Relaxed crystal structures

Ba2HfSe4 (P42/ncm), relaxed in r2SCAN:
{"group": "P4_2/ncm", "origin": 2, "cell": {"a": 7.338, "c": 16.283}, "sites": [["Ba", "8i", 0.9871, 0.9871, 0.3589], ["Hf", "4d", 0, 0, 0], ["Se", "4e", 0.25, 0.25, 0.9824], ["Se", "4a", 0.75, 0.25, 0], ["Se", "8i", 0.0253, 0.0253, 0.1637]]}

BaHfSe3 (Pnma), relaxed in r2SCAN:
{"group": "Pnma", "cell": {"a": 9.151, "b": 4.017, "c": 15.001}, "sites": [["Ba", "4c", 0.4371, 0.25, 0.8252], ["Hf", "4c", 0.1633, 0.25, 0.0582], ["Se", "4c", 0.2826, 0.25, 0.2123], ["Se", "4c", 0.1701, 0.25, 0.4947], ["Se", "4c", 0.0228, 0.25, 0.8962]]}

Ba2ZrSe4 (P42/ncm), relaxed in r2SCAN:
{"group": "P4_2/ncm", "origin": 2, "cell": {"a": 7.415, "c": 16.226}, "sites": [["Ba", "8i", 0.9835, 0.9835, 0.3596], ["Zr", "4d", 0, 0, 0], ["Se", "4e", 0.25, 0.25, 0.9777], ["Se", "4a", 0.75, 0.25, 0], ["Se", "8i", 0.0326, 0.0326, 0.1649]]}

Ba2ZrSe2S2 (I4/mmm), relaxed in r2SCAN:
{"group": "I4/mmm", "cell": {"a": 4.993, "c": 16.474}, "sites": [["Ba", "4e", 0, 0, 0.3611], ["Zr", "2a", 0, 0, 0], ["S", "4c", 0, 0.5, 0], ["Se", "4e", 0, 0, 0.1648]]}

Ba2ZrSe2S2 (I4/mmm), relaxed in r2SCAN:
{"group": "I4/mmm", "cell": {"a": 5.202, "c": 15.744}, "sites": [["Ba", "4e", 0, 0, 0.3563], ["Zr", "2a", 0, 0, 0], ["Se", "4c", 0, 0.5, 0], ["S", "4e", 0, 0, 0.1632]]}

Ba4HfTiSe4S4 (Cmmm), relaxed in r2SCAN:
{"group": "Cmmm", "cell": {"a": 16.412, "b": 6.896, "c": 6.895}, "sites": [["Ba", "4g", 0.3619, 0, 0], ["Ba", "4h", 0.1397, 0, 0.5], ["Hf", "2a", 0, 0, 0], ["Ti", "2c", 0.5, 0, 0.5], ["S", "8n", 0, 0.2545, 0.255], ["Se", "4g", 0.1639, 0, 0], ["Se", "4h", 0.3395, 0, 0.5]]}

Ba3Zr2Se2S5 (P42/mnm), relaxed in r2SCAN:
{"group": "P4_2/mnm", "cell": {"a": 7.107, "c": 26.295}, "sites": [["Ba", "4f", 0.2451, 0.2451, 0], ["Ba", "8j", 0.2532, 0.2532, 0.179], ["Zr", "8j", 0.2503, 0.2503, 0.4035], ["S", "4g", 0.7828, 0.2172, 0], ["S", "8h", 0, 0.5, 0.0936], ["S", "4e", 0, 0, 0.1036], ["S", "4e", 0, 0, 0.4161], ["Se", "8j", 0.2312, 0.2312, 0.3023]]}

Ba2ZrSe2S2 (Pbam), relaxed in r2SCAN:
{"group": "Pbam", "cell": {"a": 7.71, "b": 13.188, "c": 4.131}, "sites": [["Ba", "4h", 0.0726, 0.333, 0.5], ["Zr", "2a", 0, 0, 0], ["S", "4h", 0.2097, 0.0433, 0.5], ["Se", "4g", 0.3794, 0.3112, 0]]}

Ba2ZrSe2S2 (Pnma), relaxed in r2SCAN:
{"group": "Pnma", "cell": {"a": 9.251, "b": 7.522, "c": 13.124}, "sites": [["Ba", "4c", 0.6249, 0.25, 0.4373], ["Ba", "4c", 0.9754, 0.25, 0.6822], ["Zr", "4c", 0.2129, 0.25, 0.4327], ["S", "4c", 0.9563, 0.25, 0.4311], ["S", "4c", 0.3057, 0.25, 0.6012], ["Se", "8d", 0.3327, 0.9901, 0.3471]]}
